Relaxed structures: amorphous La38Ti30Hf17Nb15 oxide

A learned potential made each cell by melting and quenching, and DFT then relaxed it at 0 K.

A cell of the glass, with its volume free (Hf6La13Nb5O64Ti10), relaxed in r2SCAN+rVV10:
98
Lattice="11.0842 0 0 0 11.0842 0 0 0 11.0842" pbc="T T T"
O 4.361 2.963 0.344
O 1.874 3.954 0.726
O 2.245 6.907 0.736
O 8.109 7.304 0.825
La 9.632 9.333 0.943
O 9.369 0.708 1.053
O 6.565 1.765 1.063
La 0.269 5.811 1.105
La 0.656 1.537 1.199
O 10.083 3.464 1.15
O 7.081 10.109 1.169
La 4.423 0.647 1.597
O 0.793 10.33 1.844
Ti 7.838 0.705 1.978
Nb 3.338 3.734 1.986
O 4.603 5.153 2.246
La 4.009 7.377 2.199
O 2.627 1.965 2.355
O 10.032 7.391 2.5
O 4.722 9.55 2.502
O 8.23 4.947 2.641
Ti 9.47 3.545 2.836
Ti 8.287 6.726 2.844
O 6.59 7.631 2.935
O 6.156 0.437 3.203
Nb 6.505 9.517 3.207
O 8.299 2.075 3.292
O 4.866 2.788 3.272
O 8.376 10.24 3.263
O 10.971 2.162 3.418
O 10.777 4.837 3.444
O 1.833 7.97 3.358
Nb 1.406 9.755 3.519
O 2.466 4.479 3.563
O 2.668 10.894 4.269
Ti 6.073 1.934 4.377
Hf 0.944 3.5 4.572
O 10.995 9.67 4.569
O 8.597 6.919 4.656
La 4.796 4.82 4.835
La 10.943 7.044 4.764
O 4.267 7.183 4.965
La 9.689 0.715 5.108
O 5.978 9.418 5.079
O 6.655 3.418 5.238
O 7.423 0.776 5.591
O 4.887 1.446 5.729
O 2.066 2.344 5.667
O 10.285 3.149 5.733
O 1.037 5.127 5.999
Hf 3.066 0.743 6.113
O 1.63 7.806 6.284
Ti 4.605 8.341 6.307
O 6.064 5.659 6.645
Ti 6.993 10.278 6.578
O 3.487 9.764 6.66
O 8.69 9.69 6.802
La 7.893 7.041 6.916
O 1.122 10.916 6.881
O 3.448 4.778 7.111
Ti 2.209 6.182 7.085
O 10.136 6.335 7.188
Hf 10.465 4.325 7.305
La 6.952 2.349 7.391
O 6.126 8.599 7.405
Ti 1.629 9.318 7.416
O 9.336 1.109 7.674
O 3.818 7.262 7.809
O 6.44 0.024 8.023
O 8.683 3.976 8.13
O 3.306 1.24 8.161
O 10.992 8.95 8.187
Hf 5.036 5.547 8.354
Nb 9.916 10.637 8.563
O 0.413 3.44 8.745
O 1.368 6.436 8.686
O 5.385 3.584 8.963
Ti 10.589 7.198 9.118
O 8.784 7.568 9.115
O 2.435 9.374 9.178
O 6.473 6.526 9.318
La 2.696 3.349 9.445
Ti 3.163 0.044 9.521
O 7.332 1.917 9.709
O 10.89 0.494 9.819
O 3.631 5.521 9.842
O 8.681 10.09 9.802
La 6.36 9.359 9.91
La 9.539 2.681 9.96
O 10.041 5.532 10.129
Hf 2.93 7.407 10.055
Hf 8.088 6.115 10.405
O 4.723 10.969 10.374
O 2.403 1.107 10.717
Nb 6.202 2.986 10.715
O 11.069 7.894 10.704
O 4.523 8.113 10.908
O 7.469 4.279 11.042

A cell of the glass, with its volume free (Hf6La13Nb5O66Ti11), relaxed in r2SCAN+rVV10:
101
Lattice="11.0023 0 0 0 11.0023 0 0 0 11.0023" pbc="T T T"
O 6.021 4.157 0.137
O 2.576 7.203 0.121
O 9.25 1.401 0.175
O 0.436 10.826 0.24
Hf 4.579 7.791 0.28
La 6.726 1.64 0.645
Hf 1.713 9.113 0.62
O 10.756 3.554 0.837
O 7.513 6.595 0.807
La 2.193 1.651 0.914
O 4.39 0.633 0.979
Ti 0.752 5.041 1.216
O 2.573 4.242 1.348
O 8.248 3.731 1.547
O 10.969 8.448 1.502
O 5.491 9.166 1.457
O 4.994 6.224 1.619
Nb 6.878 5.086 1.66
O 10.274 5.983 1.761
O 2.164 10.593 1.983
O 3.231 8.419 2.102
O 0.435 1.953 2.575
O 5.265 3.881 2.629
Hf 4.196 10.38 2.644
La 10.463 10.75 2.638
Ti 9.838 2.992 2.704
Nb 3.761 5.039 2.666
O 1.687 6.215 2.783
La 7.173 8.29 2.797
O 8.204 10.285 2.845
O 6.271 1.5 2.95
Ti 10.867 7.296 2.987
O 8.879 1.672 3.425
O 7.092 5.778 3.447
O 3.59 1.192 3.631
Ti 2.683 7.639 3.739
O 0.984 8.546 3.893
Ti 7.287 0.449 4.016
O 9.456 7.701 3.951
O 5.843 10.103 3.992
O 3.222 3.915 4.098
O 10.398 3.954 4.088
O 4.105 6.427 4.089
Hf 4.971 2.474 4.391
O 0.584 0.129 4.538
O 3.37 9.304 4.53
La 1.544 2.244 4.689
O 6.884 7.881 5.11
O 5.764 4.263 5.287
O 6.285 1.282 5.445
Nb 6.565 5.972 5.408
Hf 1.629 9.845 5.515
O 1.991 6.94 5.558
O 8.811 10.785 5.693
O 3.957 2.539 6.258
La 3.545 4.962 6.348
La 5.043 9.151 6.345
O 10.889 1.955 6.421
La 8.95 8.296 6.423
O 1.412 4.028 6.493
La 10.061 4.273 6.505
O 7.995 5.742 6.549
O 2.071 0.31 6.817
O 5.355 6.619 6.772
O 0.259 9.056 6.801
Nb 9.468 0.878 7.048
O 8.385 2.362 6.966
Ti 1.226 7.347 7.11
O 10.612 6.533 7.174
O 2.695 8.825 7.303
O 6.968 9.484 7.496
La 6.077 1.866 7.66
La 1.689 2.325 8.087
O 4.583 10.861 8.144
O 2.331 6.265 8.184
O 5.408 4.13 8.26
O 8.603 0.064 8.626
O 0.037 0.332 8.565
Hf 1.781 10.126 8.577
O 8.422 7.837 8.759
O 10.504 3.149 8.896
La 6.784 6.095 8.939
Ti 7.358 9.439 9.271
O 7.718 2.767 9.632
O 2.53 0.725 9.699
O 2.809 3.908 9.658
O 0.806 8.716 9.687
O 5.999 8.171 9.823
Ti 4.453 0.053 9.925
O 4.861 2.041 9.869
Ti 4.685 3.871 9.867
O 8.875 5.21 9.872
Ti 2.555 5.815 9.872
O 4.452 5.935 10.005
O 6.338 10.85 10.129
Ti 9.881 0.019 10.173
Nb 9.309 3.429 10.261
O 3.437 9.462 10.381
O 0.738 5.609 10.525
La 9.898 7.314 10.497
O 8.869 9.567 10.687

A cell of the glass, with its volume free (Hf6La13Nb5O64Ti10), relaxed in r2SCAN+rVV10:
98
Lattice="11.0362 0 0 0 11.0362 0 0 0 11.0362" pbc="T T T"
O 10.266 6.569 0.009
O 10.863 10.418 0.217
Hf 2.376 3.622 0.305
Hf 7.045 8.917 0.336
Ti 10.599 8.413 0.406
O 4.157 0.946 0.452
O 2.02 5.756 0.513
O 4.434 6.953 0.698
O 9.265 3.666 0.82
La 5.663 2.895 1.12
O 3.15 9.567 1.098
Hf 2.51 7.63 1.231
O 8.951 8.69 1.246
La 10.665 1.683 1.313
O 0.817 3.706 1.627
La 8.338 5.847 1.692
O 5.935 10.087 1.692
O 0.643 8.197 1.91
O 3.56 3.588 1.951
O 6.577 7.626 1.974
Nb 4.191 10.98 2.012
O 5.988 4.989 2.514
O 7.505 2.405 2.609
Nb 5.122 6.582 2.56
O 2.646 0.963 2.804
O 3.214 7 3.021
O 5.196 1.364 3.14
Ti 0.18 4.402 3.148
O 10.193 5.836 3.096
O 0.15 0.134 3.432
O 10.335 2.874 3.52
La 10.372 8.846 3.765
O 3.86 9.824 3.775
O 8.242 7.908 3.98
La 3.534 2.943 4.147
La 6.361 9.471 4.13
Ti 6.759 2.087 4.156
O 1.586 4.471 4.372
O 5.502 7.142 4.394
Hf 2.119 10.962 4.442
Hf 10.38 1.383 4.875
O 5.769 3.454 5.03
O 8.386 2.225 5.144
O 1.36 9.227 5.132
O 6.723 0.44 5.223
O 9.337 10.673 5.274
La 3.45 7.807 5.415
O 1.213 1.466 5.523
O 3.851 5.266 5.492
O 7.541 5.556 5.555
Ti 8.315 7.294 5.683
O 3.584 0.619 5.76
O 10.054 7.614 5.845
Ti 5.637 5.273 5.945
Nb 1.665 4.881 6.243
O 7.42 8.834 6.22
Ti 8.168 0.576 6.423
O 1.691 6.71 6.497
O 5.015 9.429 6.543
O 11.025 4.235 6.692
O 9.837 1.641 6.923
La 8.486 3.82 6.879
O 2.649 3.569 7.143
O 5.352 6.931 7.177
Ti 3.83 10.769 7.316
La 0.458 8.698 7.382
O 7.183 1.883 7.626
O 5.947 4.512 7.579
Ti 6.21 8.455 7.598
O 2.682 9.479 7.804
O 8.001 7.043 7.864
La 0.778 2.207 8.139
O 8.226 10.656 8.062
La 4.649 2.685 8.31
O 2.91 1.069 8.402
O 10.941 6.585 8.506
O 0.307 10.845 8.543
O 5.294 0.214 8.562
O 2.977 6.326 8.948
Ti 6.941 0.661 9.111
O 8.967 4.683 9.124
Nb 9.115 6.684 9.318
O 6.03 8.566 9.475
O 9.726 8.654 9.527
O 1.2 4.235 9.611
Hf 9.683 10.751 9.621
La 5.34 6.04 9.666
Nb 1.37 6.118 9.731
O 9.478 1.73 9.967
O 6.764 2.161 10.153
O 4.136 3.843 10.235
La 2.226 10.669 10.213
Ti 8.362 3.404 10.384
O 1.4 8.132 10.442
O 7.692 7.014 10.601
O 7.73 10.624 10.555
O 1.477 1.835 10.846
O 6.984 4.555 10.956

A cell of the glass, with its volume free (Hf6La13Nb5O64Ti10), relaxed in r2SCAN+rVV10:
98
Lattice="10.9064 0 0 0 10.9064 0 0 0 10.9064" pbc="T T T"
Ti 7.828 2.87 0.045
O 6.366 1.489 0.081
O 8.559 4.835 0.058
O 4.369 5.116 0.122
La 2.796 6.837 0.203
O 4.784 8.122 0.372
O 1.358 2.572 0.654
Ti 8.076 8.91 0.749
O 9.191 10.295 1.061
Ti 0.978 4.268 1.284
O 4.211 2.517 1.398
O 6.353 4.184 1.402
O 1.243 0.04 1.519
Ti 2.552 1.506 1.488
O 10.746 5.904 1.47
O 6.399 9.873 1.503
O 7.177 7.289 1.556
Hf 5.576 0.841 1.786
O 8.394 2.627 1.756
O 3.759 10.834 1.794
O 2.482 5.002 1.895
O 1.237 8.249 1.854
Ti 4.669 4.434 1.984
Nb 5.463 8.122 2.16
La 10.079 1.12 2.47
La 8.429 4.932 2.531
O 4.978 6.273 2.49
O 10.818 3.569 2.713
Ti 0.007 7.177 2.893
O 9.367 8.049 2.906
O 3.658 8.311 2.894
Hf 2.255 9.79 2.905
O 2.2 1.916 3.22
O 6.231 1.316 3.507
O 4.575 4.104 3.819
O 6.243 8.662 3.947
O 10.322 5.703 4.038
O 8.946 10.61 4.018
O 1.007 10.753 4.233
La 3.332 6.543 4.369
Hf 8.159 8.752 4.447
O 3.502 10.491 4.409
O 7.443 4.212 4.478
O 1.02 7.536 4.473
Nb 0.187 3.792 4.646
O 9.762 2.192 4.677
Hf 5.963 2.89 4.706
O 1.832 4.676 4.691
Nb 2.305 1.033 5.037
O 4.077 1.964 5.355
Ti 8.772 0.8 5.53
O 8.731 7.223 5.687
O 6.997 1.426 5.939
O 1.24 2.524 5.866
O 5.015 6.109 5.909
Ti 10.871 6.666 5.889
La 5.285 10.514 5.923
O 7.669 9.814 6.047
O 10.234 4.632 6.161
La 3.443 3.984 6.513
O 3.296 7.972 6.466
O 5.917 3.527 6.685
La 7.805 5.078 6.688
O 2.672 0.31 6.843
O 9.831 0.338 6.845
O 10.834 8.176 6.938
O 1.36 6.076 7.003
O 8.682 2.665 7.609
Nb 4.778 7.042 7.552
O 5.521 8.992 7.705
Ti 6.787 2.159 7.821
Hf 1.769 7.991 7.881
La 8.381 8.596 7.889
O 6.68 6.701 8.121
O 5.133 1.297 8.169
La 0.062 3.632 8.224
O 2.496 2.813 8.335
O 4.326 5.293 8.303
O 7.479 0.43 8.487
O 9.474 5.76 8.471
Nb 2.148 0.833 8.596
Ti 9.28 0.829 8.622
O 0.384 1.319 8.881
O 1.776 9.827 8.863
O 3.491 7.595 8.987
O 9.655 10.067 9.169
O 6.687 3.503 9.311
O 0.866 7.387 9.706
La 5.415 10.205 9.678
La 4.393 3.059 9.844
O 9.182 2.058 10.138
O 7.218 8.812 10.053
O 3.216 0.877 10.175
O 0.778 4.734 10.321
Hf 10.16 6.108 10.282
La 6.475 6.006 10.394
La 0.257 9.54 10.757
O 9.403 7.833 10.903

A cell of the glass, with its volume free (Hf6La13Nb5O64Ti10), relaxed in r2SCAN+rVV10:
98
Lattice="11.003 0 0 0 11.003 0 0 0 11.003" pbc="T T T"
O 8.18 3.1 0.039
La 3.216 2.305 0.124
La 5.769 6.357 0.14
O 5.168 8.706 0.422
Nb 9.109 1.471 0.694
O 8.089 9.084 0.703
O 1.524 1.005 1.027
O 10.386 2.925 1.005
O 10.255 10.848 1.023
O 3.506 7.064 1.298
Ti 9.732 8.923 1.323
La 6.403 10.634 1.512
O 5.283 1.997 1.626
O 1.017 5.98 1.593
Nb 2.764 5.276 1.722
Ti 3.68 8.936 1.666
La 9.328 4.908 1.904
O 1.815 9.347 1.891
O 4.865 4.879 2.034
O 7.182 6.674 2.008
O 2.539 3.434 2.112
O 8.197 1.042 2.348
O 9.65 7.387 2.437
Nb 1.063 0.048 2.537
O 7.357 3.806 2.525
O 4.553 10.163 2.679
Nb 5.624 3.395 2.857
O 10.616 9.649 3.093
Ti 7.839 7.486 3.378
O 7.843 9.385 3.411
La 0.966 7.615 3.499
O 2.461 0.615 3.578
O 3.638 8.154 3.605
O 10.999 4.544 3.663
O 10.908 1.093 3.845
O 2.872 5.682 3.821
Hf 9.155 10.992 3.814
La 1.853 2.902 4.25
O 8.708 6.058 4.329
O 4.236 2.936 4.397
Ti 4.207 6.768 4.591
O 6.233 6.784 4.668
O 6.324 3.862 4.785
La 3.836 10.267 5.085
O 7.998 1.096 5.18
Ti 10.523 5.067 5.262
Ti 7.397 5.227 5.36
O 1.49 9.519 5.385
O 0.199 6.751 5.452
O 9.549 10.244 5.647
O 8.955 4.014 5.672
O 6.033 9.8 5.855
Ti 5.023 3.185 6.143
O 0.814 4.059 6.137
O 3.772 7.652 6.087
Hf 0.335 10.934 6.301
O 1.973 1.246 6.409
Ti 7.645 10.449 6.362
O 4.679 1.313 6.493
O 4.818 5.128 6.613
Hf 8.552 2.329 6.707
O 10.508 1.784 7.018
O 7.625 5.905 7.015
O 6.635 3.023 7.099
La 6.061 7.718 7.223
La 1.42 7.855 7.203
O 8.072 8.908 7.239
O 3.353 3.227 7.64
Hf 1.235 2.799 7.677
O 7.852 0.607 7.795
Ti 3.61 1.017 7.988
O 0.229 9.952 7.962
O 3.454 10.166 7.996
O 2.145 5.847 8.205
O 10.403 6.81 8.308
Hf 3.939 5.118 8.426
O 8.873 3.689 8.493
Hf 8.794 5.853 8.719
O 5.844 9.448 8.952
O 2.021 1.422 9.084
O 4.533 7.093 9.103
O 0.651 3.798 9.336
O 4.635 1.338 9.441
La 6.673 2.432 9.434
La 8.38 9.542 9.395
O 7.512 7.103 9.512
O 2.216 8.375 9.512
Nb 4.122 9.075 9.619
O 5.383 4.421 9.712
O 10.062 1.479 9.895
Ti 10.031 3.35 10.008
La 1.015 10.447 10.141
La 0.913 6.339 10.17
O 9.696 5.268 10.525
O 7.655 0.557 10.719
O 10.566 8.491 10.802
O 2.936 4.827 10.854
O 3.386 10.25 10.968

A cell of the glass, with its volume free (Hf5La14Nb6O68Ti11), relaxed in r2SCAN+rVV10:
104
Lattice="11.2532 0 0 0 11.2532 0 0 0 11.2532" pbc="T T T"
O 4.427 2.891 0.208
O 11.069 5.902 0.23
O 9.402 2.041 0.313
La 8.061 4.164 0.448
O 4.411 5.517 0.46
O 6.206 7.573 0.512
O 8.08 0.005 0.952
O 1.373 8.599 1.121
O 3.359 0.002 1.174
La 5.678 0.951 1.217
Ti 0.726 3.457 1.385
O 2.069 4.839 1.395
La 7.899 8.878 1.416
O 11.21 10.803 1.421
Hf 3.319 9.269 1.484
O 2.373 2.513 1.612
Nb 3.831 3.967 1.626
O 8.508 6.116 1.578
O 10.136 8.377 1.68
Ti 5.442 6.668 1.904
Hf 9.816 0.891 1.996
Hf 10.415 6.322 2.036
O 7.202 2.732 2.15
O 3.776 7.34 2.302
O 5.159 9.728 2.355
O 0.189 2.019 2.531
O 10.714 4.403 2.544
O 5.467 4.844 2.604
O 4.637 2.437 2.77
Hf 0.271 9.258 3.004
O 6.567 7.441 3.144
O 0.605 7.193 3.232
O 9.179 10.399 3.217
O 6.663 0.129 3.31
La 2.379 0.83 3.285
O 2.315 9.548 3.322
Ti 6.249 3.332 3.551
O 9.236 1.63 3.84
O 2.91 4.721 3.791
O 0.331 11.097 4.18
Nb 5.334 9.966 4.254
La 2.604 7.12 4.435
Nb 8.151 0.172 4.462
O 7.371 4.503 4.542
La 10.926 3.335 4.74
O 4.455 0.261 4.874
O 2.091 2.319 4.993
O 4.62 8.39 5.026
O 7.008 1.929 5.052
O 4.946 3.302 5.137
O 11.201 8.853 5.057
O 6.978 9.723 5.135
Ti 3.218 3.889 5.306
O 10.454 5.814 5.299
La 6.819 7.087 5.393
O 8.809 8.001 6.016
Nb 11.169 10.778 6.011
O 9.214 11 6.087
Ti 5.362 1.604 6.178
Ti 7.627 3.561 6.153
Nb 10.564 7.35 6.23
O 3.63 5.571 6.25
O 0.015 1.473 6.467
O 9.325 3.329 6.592
O 1.548 4.065 6.559
O 1.849 10.993 6.653
O 1.292 7.108 6.772
Ti 1.944 1.596 6.873
O 7.354 5.29 6.991
O 3.796 2.079 7.059
O 6.021 0.192 7.172
O 6.444 2.772 7.349
O 10.959 9.479 7.45
Nb 2.344 5.47 7.716
O 9.785 6.91 8.12
La 8.652 9.613 8.206
La 2.054 9.105 8.35
O 7.191 7.605 8.377
O 4.499 9.387 8.455
O 1.499 1.94 8.566
Ti 7.936 5.932 8.552
La 10.574 2.743 8.713
O 3.001 6.972 8.81
Ti 5.393 10.893 8.795
O 3.248 4.431 8.939
O 0.676 5.154 8.89
O 9.299 0.768 9.053
La 5.177 3.246 9.215
O 9.274 4.894 9.622
Ti 10.727 6.203 9.608
O 4.399 0.876 9.654
O 6.666 5.245 9.7
La 5.217 7.383 9.682
O 6.897 10.635 9.814
O 0.495 7.813 9.85
O 1.136 10.522 10.018
O 9.301 9.263 10.45
Ti 8.239 0.866 10.519
O 6.98 2.168 10.513
La 2.262 1.24 10.705
O 0.526 2.965 10.947
O 3.6 8.544 10.928
Hf 11.178 9.384 11.103
La 2.238 6.575 11.184
